Relaxed structures: amorphous Ga44Zn35Ge21 oxide

A learned potential made each cell by melting and quenching, and DFT then relaxed it at 0 K.

A cell of the glass, with its volume free (Ga18Ge9O59Zn14), relaxed in r2SCAN+rVV10:
100
Lattice="10.6766 0 0 0 10.6766 0 0 0 10.6766" pbc="T T T"
O 9.543 6.518 0.027
O 6.284 2.239 0.169
O 8.882 2.44 0.365
O 7.617 10.43 0.451
Ga 9.18 4.358 0.609
Ge 0.075 7.657 0.692
O 0.757 1.184 0.95
Ge 7.611 1.405 1.171
O 1.272 8.794 1.16
Ga 1.974 10.449 1.165
O 0.967 6.133 1.3
O 7.094 7.152 1.317
O 4.155 7.353 1.321
O 5.391 4.407 1.511
Zn 6.834 9.056 1.485
Zn 3.639 3.67 1.69
Zn 5.593 6.177 2.105
O 3.573 10.073 2.07
O 9.634 8.05 2.158
O 6.347 1.093 2.444
O 8.994 4.597 2.409
Ge 10.54 1.325 2.452
O 8.772 1.258 2.633
O 3.185 2.061 2.623
Zn 8.584 6.46 2.628
Ga 4.535 0.836 2.776
Ge 1.471 6.027 3.002
Ga 3.81 8.353 3.034
O 2.51 4.624 3.063
O 5.778 8.864 3.142
O 0.415 2.787 3.258
O 0.408 10.554 3.263
O 2.094 7.584 3.442
Ga 9.948 9.164 3.574
O 4.775 6.564 3.808
Ga 10.035 4.155 4.01
O 0.087 5.853 4.049
Zn 7.346 0.685 4.145
Ga 2.271 2.881 4.135
O 8.134 9.538 4.211
O 7.65 6.76 4.311
Ge 6.815 8.301 4.48
O 4.998 0.737 4.565
O 4.099 3.616 4.773
O 3.53 9.015 4.855
Ge 4.294 5.374 4.983
O 2.298 1.343 5.277
Zn 5.468 2.508 5.324
O 8.77 3.981 5.319
O 10.591 8.747 5.282
Zn 1.844 7.991 5.395
Ga 3.55 0.073 5.496
O 1.036 3.571 5.565
O 7.112 1.798 5.705
O 2.801 5.964 5.693
O 9.856 1.05 5.837
Zn 7.582 5.466 5.848
O 6.226 8.302 6.134
O 5.596 5.333 6.202
Ga 8.669 2.437 6.377
Ge 10.07 10.04 6.404
Zn 0.986 1.763 6.621
Ga 1.809 4.758 6.707
Zn 4.373 8.4 6.688
O 4.177 10.34 7.16
O 2.52 8.074 7.258
O 0.88 10.288 7.31
Zn 7.688 7.868 7.429
O 8.745 9.51 7.389
O 8.164 6.054 7.595
O 3.147 3.965 7.74
O 0.631 5.731 7.741
Zn 4.81 4.987 7.931
O 9.177 2.995 8.031
Zn 9.56 4.94 8.262
O 6.891 0.62 8.449
Ga 1.421 7.253 8.426
O 1.155 2.054 8.569
O 5.847 3.501 8.7
Ga 3.724 10.217 8.889
Ga 2.799 2.699 9.076
Ga 0.624 10.108 9.129
O 4.188 1.372 9.238
Ge 5.914 1.811 9.161
Ga 8.114 10.126 9.218
O 7.477 8.362 9.347
O 4.555 8.671 9.415
O 9.758 0.361 9.463
Ga 10.137 2.244 9.502
O 0.251 8.287 9.464
O 5.236 5.973 9.643
O 2.527 6.542 9.744
O 2.24 10.432 9.929
O 10.549 4.084 10.049
Ga 7.757 6.812 10.247
O 7.688 4.94 10.307
Ge 4.082 7.215 10.256
Ga 5.984 4.279 10.473
Zn 1.555 4.95 10.51
O 2.966 3.688 10.579

A cell of the glass, with its volume free (Ga18Ge8O58Zn15), relaxed in r2SCAN+rVV10:
99
Lattice="10.5708 0 0 0 10.5708 0 0 0 10.5708" pbc="T T T"
O 4.709 3.4 0.001
Zn 7.316 9.701 0.029
O 8.956 0.088 0.384
Zn 4.202 0.298 0.356
O 6.1 0.738 0.453
Zn 1.648 1.821 0.749
O 7.261 5.185 0.817
Zn 2.46 8.792 0.852
O 2.322 6.907 1.049
O 9.763 3.921 1.224
O 0.46 8.869 1.172
Ge 7.232 7.026 1.301
Ga 0.348 7.091 1.555
Ge 10.038 10.253 1.683
O 3.365 1.668 1.841
Ga 4.336 3.236 1.814
O 7.055 8.829 1.797
Ga 7.912 3.791 1.918
O 5.498 6.915 1.922
O 3.941 9.508 1.851
O 0.566 0.979 2.115
Ga 3.761 6.381 2.072
O 8.834 6.818 2.145
Zn 6.687 1.243 2.216
O 8.36 2.062 2.395
O 3.282 4.614 2.387
O 6.005 3.239 2.604
Ga 5.476 8.99 2.677
Zn 10.126 2.456 2.971
O 0.375 6.159 3.124
O 9.316 9.613 3.114
Zn 3.368 0.441 3.398
O 5.571 0.302 3.517
O 8.247 4.578 3.633
O 0.942 3.514 3.669
Ga 1.913 5.157 3.702
O 3.004 6.747 3.742
Ge 9.212 6.046 3.815
Zn 6.499 3.836 4.368
O 5.291 8.269 4.392
O 2.605 9.575 4.473
O 8.326 7.35 4.728
Ga 9.266 10.302 4.732
Ga 3.496 8.045 4.91
O 9.762 1.506 4.956
Ga 6.25 0.578 5.22
Ga 1.479 2.982 5.33
O 2.645 1.594 5.393
O 7.169 2.179 5.388
O 2.415 4.628 5.437
O 10.15 5.795 5.43
Ga 6.812 8.093 5.392
O 7.604 9.876 5.519
O 5.751 4.981 5.682
Zn 1.653 10.421 5.859
Zn 9.906 7.641 5.986
O 10.328 9.494 6.051
Ge 8.829 2.359 6.255
O 4.988 0.148 6.457
O 3.094 7.397 6.6
O 0.054 3.209 6.655
O 8.241 4.038 6.751
O 6.182 7.803 7.046
Ge 6.439 4.371 7.125
Ga 2.563 5.269 7.114
Zn 3.839 1.727 7.187
Ga 9.899 5.027 7.151
Zn 8.97 10.006 7.634
O 1.887 0.422 7.67
O 8.778 1.35 7.689
O 2.749 3.405 7.821
O 0.912 5.843 7.834
O 9.162 7.027 7.795
O 5.652 3.006 7.855
Ga 5.523 9.943 8.056
Zn 1.128 2.406 8.157
Ge 3.464 7.624 8.331
Ga 7.361 7.46 8.405
O 6.823 5.512 8.46
O 3.64 5.874 8.579
O 7.289 9.597 8.589
Ga 0.228 7.373 8.835
O 4.65 0.862 8.929
O 10.303 9.261 8.892
O 1.938 8.258 9.004
O 9.553 4.352 9.054
O 4.626 8.654 9.07
Ge 1.189 10.274 9.116
O 0.398 1.38 9.594
Ga 5.809 2.175 9.643
Zn 3.334 4.191 9.568
Zn 9.025 1.615 9.734
Ga 7.784 4.591 9.729
O 7.535 2.804 10.038
O 7.589 7.557 10.221
O 1.612 3.725 10.442
O 10.561 6.353 10.44
Ge 0.082 4.56 10.464
O 2.292 10.506 10.476

A cell of the glass, with its volume free (Ga18Ge9O59Zn14), relaxed in r2SCAN+rVV10:
100
Lattice="10.6371 0 0 0 10.6371 0 0 0 10.6371" pbc="T T T"
O 3.042 9.15 0.038
Ga 4.468 4.057 0.058
O 4.357 2.152 0.583
O 9.373 3.317 0.669
O 10.204 9.199 0.768
O 7.302 6.576 0.994
Ga 8.984 7.536 1.037
Zn 8.13 1.978 1.172
O 4.649 7.76 1.39
O 0.451 0.743 1.578
O 10.281 6.221 1.579
Ge 10.004 4.468 1.796
O 5.045 4.644 1.822
O 3.724 10.589 1.848
O 1.83 7.804 1.852
Ga 5.754 6.379 1.985
Ge 3.333 8.804 2.025
Ga 4.822 1.55 2.324
O 1.059 4.173 2.292
Ge 10.027 10.044 2.381
O 6.714 2.135 2.476
O 8.612 8.67 2.457
Zn 1.476 2.145 2.622
O 8.742 0.656 2.697
Ga 1.529 6.133 2.697
O 3.459 2.469 3.165
O 8.911 4.349 3.162
O 3.284 5.928 3.304
Ga 3.978 4.237 3.541
O 5.568 0.403 3.674
Zn 7.232 3.651 3.677
O 6.121 7.145 3.67
O 0.338 9.453 3.714
Ge 7.314 0.745 3.797
Ga 7.629 8.166 3.902
O 3.419 8.771 3.875
O 1.239 1.43 4.457
O 5.613 4.194 4.502
O 0.799 6.126 4.49
Zn 4.27 7.078 4.507
Zn 9.531 5.141 4.822
Zn 0.073 7.921 4.841
O 7.547 9.838 4.758
Zn 1.81 10.146 4.793
O 8.901 7.259 4.883
Zn 4.735 9.873 4.876
O 7.683 2.018 5.004
O 3.026 3.954 5.195
Zn 3.094 2.065 5.332
O 7.776 5.154 5.724
O 3.344 0.227 5.839
O 0.018 3.847 5.764
Ga 1.586 4.88 5.794
Ga 0.387 2.079 5.944
Ge 6.074 4.94 6.072
O 4.817 6.226 6.173
O 0.956 8.931 6.313
O 9.829 0.831 6.635
O 5.345 9.074 6.551
Ga 8.181 1.763 6.741
Ga 8.426 6.913 6.678
Zn 7.157 9.605 6.711
O 1.834 2.245 7.12
O 8.739 8.765 7.239
O 6.072 3.655 7.292
O 2.156 5.697 7.314
O 10.026 6.282 7.286
Ga 10.268 9.756 7.391
Zn 1.686 7.578 7.499
Zn 3.613 9.986 7.549
O 6.896 6.62 7.633
Ga 5.19 7.493 7.565
O 7.066 0.625 7.734
O 8.577 2.97 8.021
O 3.459 8.127 8.181
Ge 2.237 2.086 8.796
Ge 7.084 3.835 8.779
O 3.34 0.713 8.939
Ge 9.995 6.143 9.039
O 0.498 9.899 8.984
Ga 2.097 5.265 9.131
O 3.022 3.565 9.347
O 8.324 5.08 9.287
O 0.976 7.057 9.304
Zn 9.908 3.122 9.404
O 5.66 7.709 9.418
Ge 7.047 0.773 9.504
O 0.332 4.709 9.518
O 0.751 1.881 9.718
O 5.859 4.851 9.693
Ga 7.058 6.496 9.708
O 8.927 7.391 9.8
O 6.774 2.468 9.924
Ga 3.993 7.595 10.15
O 5.84 10.435 10.247
O 8.651 0.683 10.296
Ga 10.534 0.307 10.386
O 3.362 5.843 10.354
Ga 4.074 0.292 10.617
Zn 1.18 8.457 10.562

A cell of the glass, with its volume free (Ga18Ge8O57Zn14), relaxed in r2SCAN+rVV10:
97
Lattice="10.6625 0 0 0 10.6625 0 0 0 10.6625" pbc="T T T"
Ga 5.27 1.705 0.091
Ge 6.22 8.343 0.101
O 6.324 3.388 0.21
O 2.968 5.222 0.175
Zn 1.835 2.449 0.324
O 6.015 6.602 0.259
O 10.629 8.251 0.349
Zn 4.503 4.137 0.786
O 7.815 8.817 0.77
Ga 1.326 9.419 0.778
O 3.647 2.236 0.913
O 8.758 6.167 1.06
Zn 7.238 0.051 1.194
O 5.188 9.209 1.227
Ga 10.064 4.648 1.342
Ge 9.271 7.828 1.311
O 0.35 3.039 1.393
Zn 10.304 1.32 1.478
O 2.631 7.996 1.497
Ga 2.277 6.171 1.575
Zn 6.965 5.639 1.766
O 5.91 1.323 1.959
O 8.573 1.019 2.139
Zn 7.255 2.715 2.136
O 0.51 10.4 2.174
O 0.633 5.734 2.268
O 5.527 4.49 2.439
Ge 3.925 8.831 2.405
O 8.574 4.096 2.563
O 3.051 10.322 2.626
Zn 4.191 1.303 2.809
O 9.293 8.343 2.997
O 2.947 5.698 3.262
Zn 8.724 10.328 3.518
O 3.528 2.993 3.682
O 7.217 6.337 3.684
Ga 4.389 4.687 3.826
O 4.571 7.985 3.833
Ga 1.331 10.25 3.8
Ga 8.542 5.131 4.139
Ga 1.232 5.42 4.109
O 1.475 8.434 4.146
O 6.999 9.502 4.077
Ga 6.431 7.78 4.448
O 10.123 6.01 4.547
Ga 10.335 8.006 4.524
O 4.485 0.447 4.68
O 7.401 1.467 4.806
O 10.17 10.08 4.801
O 1.135 3.646 4.894
Ge 2.479 2.498 4.98
Ga 6.201 0.116 5.135
O 1.876 0.84 5.073
Zn 3.008 7.761 5.161
O 4.826 5.399 5.45
O 8.479 4.003 5.622
O 1.912 6.244 5.698
Ge 8.047 2.371 6.135
Zn 10.457 3.578 6.274
O 6.606 7.736 6.292
Ga 3.663 0.273 6.378
O 3.543 2.394 6.361
O 10.081 7.863 6.382
O 9.714 1.806 6.498
Ga 9.952 10.582 6.59
O 3.455 9.001 6.673
Ga 0.605 6.583 6.948
O 5.589 10.45 6.934
Ge 4.576 5.404 7.165
Zn 8.371 8.097 7.306
Ga 5.306 8.598 7.302
O 8.355 10.03 7.296
O 10.457 4.982 7.522
O 7.101 2.165 7.57
O 0.635 10.049 7.676
O 3.216 4.6 7.874
O 4.447 6.998 7.933
O 6.081 4.908 7.966
O 2.979 0.753 8.134
Ga 3.288 2.691 8.212
Zn 7.002 0.275 8.327
Zn 2.821 7.997 8.457
O 1.474 6.701 8.566
O 8.535 6.713 8.71
Ge 1.621 10.647 8.939
O 4.904 2.485 9.027
Ga 6.622 3.388 8.959
Ge 9.435 5.218 8.986
Zn 6.641 6.384 9.038
O 6.262 8.52 9.011
O 1.738 3.113 9.162
O 8.404 3.895 9.294
Ga 1.824 4.998 9.305
O 2.406 9.295 9.809
O 6.443 0.394 10.125
O 0.045 5.124 10.215
O 0.95 0.607 10.445

A cell of the glass, with its volume free (Ga18Ge9O59Zn14), relaxed in r2SCAN+rVV10:
100
Lattice="10.7711 0 0 0 10.7711 0 0 0 10.7711" pbc="T T T"
O 10.096 2.809 0.282
Zn 3.567 2.128 0.394
O 9.221 5.374 0.412
O 10.109 7.933 0.424
Ga 5.602 7.434 0.594
Ga 0.156 1.212 0.679
O 5.662 5.609 0.805
O 7.581 3.358 0.852
O 2.774 9.007 1.045
O 9.242 10.658 1.042
O 6.626 0.928 1.211
O 3.338 3.744 1.39
Zn 8.629 7.028 1.421
O 5.675 9.043 1.42
Ga 1.709 4.63 1.482
Ga 4.235 10.2 1.493
Ga 9.29 4.011 1.769
Zn 7.435 9.997 1.876
Ga 4.847 4.577 2.035
O 3.58 1.084 2.207
O 0.873 1.247 2.311
Ge 7.11 2.255 2.38
O 2.289 6.073 2.403
Zn 1.853 7.904 2.493
O 0.261 4.117 2.687
O 8.085 8.404 2.668
O 8.574 5.528 2.903
O 8.743 2.609 3.028
O 0.349 8.854 3.024
O 5.885 3.374 3.061
Ga 0.368 10.695 3.361
O 4.098 9.889 3.527
O 4.726 5.565 3.569
O 6.917 1.012 3.84
Ga 9.44 8.683 3.827
Ge 3.289 0.71 3.873
Ga 2.969 5.74 4.218
O 2.829 7.604 4.406
O 9.619 10.46 4.357
Ge 0.232 4.035 4.503
O 1.797 0.038 4.598
Ge 8.438 5.813 4.61
Zn 8.775 1.4 4.681
O 5.777 8.165 4.829
Ge 4.127 8.661 4.802
Ga 5.656 4.417 4.878
O 4.065 1.603 5.099
O 0.195 2.4 5.117
O 1.42 5.142 5.06
O 9.223 7.335 5.091
Ga 5.876 1.385 5.359
O 9.527 4.618 5.439
O 6.955 5.619 5.453
O 3.882 4.542 5.586
O 6.27 3.035 6.075
Ga 6.656 8.955 6.167
O 3.621 9.527 6.28
Ga 1.809 10.034 6.331
O 6.197 0.034 6.602
O 8.92 1.33 6.686
O 0.792 8.558 6.697
O 8.316 9.345 6.708
Ga 10.669 1.904 6.895
Zn 9.673 8.076 6.959
O 1.183 0.664 7.344
Ge 3.393 4.672 7.255
O 2.943 6.414 7.374
Zn 9.397 4.734 7.54
Ga 1.322 7.138 7.739
O 5.965 8.156 7.721
Ga 8.04 0.144 7.856
O 2.237 3.574 7.87
Zn 6.218 3.423 8.022
O 10.342 6.419 8.005
Zn 4.789 9.916 7.971
O 4.906 4.882 8.145
O 10.388 3.142 8.307
Zn 4.814 6.776 8.267
O 7.905 4.275 8.815
O 3.044 9.724 8.844
O 9.024 9.499 9.05
Zn 1.922 0.491 9.12
Zn 7.299 8.536 9.151
O 6.336 10.295 9.161
O 7.883 1.359 9.362
Ga 1.149 3.489 9.372
O 1.458 7.601 9.545
O 5.441 2.498 9.565
Ga 8.636 2.917 9.931
O 4.291 7.537 10.017
Ge 2.82 8.515 10.116
Ge 6.126 1.004 10.171
Zn 10.612 6.354 10.153
O 1.785 2.013 10.292
O 0.57 10.498 10.336
O 1.195 4.924 10.51
Zn 7.288 5.213 10.524
O 7.271 7.285 10.539
Ge 9.881 9.542 10.602
O 4.417 0.436 10.678

A cell of the glass, with its volume free (Ga18Ge9O60Zn15), relaxed in r2SCAN+rVV10:
102
Lattice="10.8133 0 0 0 10.8133 0 0 0 10.8133" pbc="T T T"
O 9.308 5.179 0.025
O 2.125 3.064 0.097
O 5.645 4.057 0.122
O 9.33 8.347 0.146
Ge 5.15 5.806 0.254
O 4.15 7.725 0.527
O 1.237 7.081 0.681
Zn 8.573 1.715 0.753
Zn 0.162 5.521 0.756
Zn 0.258 8.785 0.848
Ge 4.517 9.441 0.959
Zn 8.033 9.232 1.262
Zn 7.968 5.036 1.379
Zn 5.83 2.808 1.557
O 3.813 5.426 1.623
O 6.361 6.112 1.636
Ga 2.786 6.962 1.657
O 8.242 0.208 1.833
O 1.168 1.527 1.817
O 6.004 9.152 1.829
O 3.01 9.577 1.781
Ge 2.021 3.144 1.868
O 7.847 3.156 1.872
O 0.844 4.407 2.226
O 5.362 1.182 2.535
Ga 1.883 10.79 2.493
Ga 6.322 7.598 2.784
O 0.561 9.455 2.799
O 8.13 7.887 2.887
Ga 7.034 0.548 3.145
O 3.238 3.126 3.112
O 5.885 3.703 3.402
O 8.805 4.974 3.437
Zn 4.565 5.088 3.394
O 2.492 7.254 3.438
Ge 7.623 3.554 3.732
Ga 4.289 1.784 3.942
Zn 0.038 4.839 3.917
Ge 1.054 8.126 3.873
O 2.817 0.491 4.025
O 10.644 6.879 3.958
O 7.865 1.85 4.222
O 5.609 6.758 4.179
Ga 8.786 6.797 4.152
O 6.517 10.044 4.302
O 3.996 5.057 5.27
O 1.388 8.89 5.448
O 5.039 1.88 5.626
O 7.523 3.92 5.579
O 0.691 4.438 5.634
O 8.968 9.086 5.594
Ga 2.029 10.668 5.559
Ga 4.906 6.589 5.844
Ge 7.353 9.788 5.782
O 8.456 6.475 5.919
O 0.635 0.85 6.115
Zn 6.976 2.082 6.096
Ga 2.539 4.436 6.078
O 3.772 7.935 6.4
O 2.495 2.629 6.583
O 7.756 0.423 6.708
O 6.261 8.762 6.699
Zn 9.667 0.426 6.767
Ge 7.727 5.042 6.93
Ga 1.97 7.637 6.92
Ga 9.362 7.888 6.938
O 3.287 10.73 6.873
O 0.159 7.103 7.104
Ga 4.082 1.648 7.224
O 6.165 6.022 7.176
Ga 0.269 5.242 7.339
Ga 4.581 9.466 7.316
Ge 0.876 2.224 7.404
O 9.915 2.283 7.44
O 2.251 5.791 7.361
O 9.275 5.077 7.913
O 5.397 0.387 8.047
O 7.278 3.624 8.12
O 10.221 9.79 8.061
O 0.977 3.812 8.434
Ga 6.371 7.509 8.403
O 8.249 7.788 8.414
O 2.086 8.638 8.526
O 4.289 2.946 8.552
O 1.453 1.144 8.775
O 4.898 8.516 8.87
Ga 1.044 10.094 8.901
Zn 9.273 3.358 8.97
Ga 5.934 3.267 9.299
Zn 2.81 4.109 9.29
Zn 3.324 7.485 9.442
Zn 8.91 9.504 9.378
Ge 6.027 0.238 9.681
O 3.839 5.687 9.772
O 6.508 6.46 9.953
Zn 8.521 6.726 10.076
O 7.204 9.849 10.063
O 6.71 1.78 10.213
O 9.943 2.228 10.408
Ga 0.835 1.561 10.603
O 0.777 10.425 10.715
O 4.57 10.766 10.658
